Relaxed surfaces of Pb2O3 (Pmn21)

Miller indices refer to the conventional cell with roughly a = 3.4 Å, b = 10.0 Å, c = 5.0 Å. A slab's termination, or an adsorbate's site, needn't be the most stable one. Unless it was free, the lattice is the bulk crystal's, which may come from another functional.

A (010) slab (12 O and 8 Pb atoms), relaxed in r2SCAN+rVV10:
20
Lattice="3.4637 0 0 0 5.0097 0 0 0 31.4194" pbc="T T F"
Pb 1.732 2.557 7.166
O 0 3.474 8.147
O 1.732 0.876 8.567
Pb 0 0.016 9.628
O 1.732 4.125 10.643
O 0 1.635 11.017
Pb 1.732 2.514 12.042
O 0 3.321 13.158
O 1.732 0.888 13.435
Pb 0 0.061 14.485
Pb 1.732 2.566 16.934
O 0 3.392 17.984
O 1.732 0.816 18.262
Pb 0 0.009 19.377
O 1.732 4.14 20.402
O 0 1.62 20.777
Pb 1.732 2.521 21.791
O 0 3.381 22.853
O 1.732 0.969 23.273
Pb 0 0.053 24.253

A (010) slab (18 O and 12 Pb atoms), relaxed in r2SCAN+rVV10 with the first 10 atoms held:
30
Lattice="3.4637 0 0 0 5.0097 0 0 0 41.139" pbc="T T F"
Pb 1.732 2.581 16.93
O 0 3.395 17.989
O 1.732 0.813 18.237
Pb 0 0.024 19.366
O 1.732 4.173 20.414
O 0 1.668 20.725
Pb 1.732 2.529 21.773
O 0 3.317 22.902
O 1.732 0.89 23.15
Pb 0 0.076 24.209
Pb 1.732 2.557 7.166
O 0 3.474 8.147
O 1.732 0.876 8.567
Pb 0 0.016 9.628
O 1.732 4.125 10.643
O 0 1.635 11.017
Pb 1.732 2.514 12.042
O 0 3.321 13.158
O 1.732 0.888 13.435
Pb 0 0.061 14.485
Pb 1.732 2.566 26.654
O 0 3.392 27.704
O 1.732 0.816 27.981
Pb 0 0.009 29.097
O 1.732 4.14 30.122
O 0 1.62 30.496
Pb 1.732 2.521 31.511
O 0 3.381 32.572
O 1.732 0.969 32.992
Pb 0 0.053 33.973
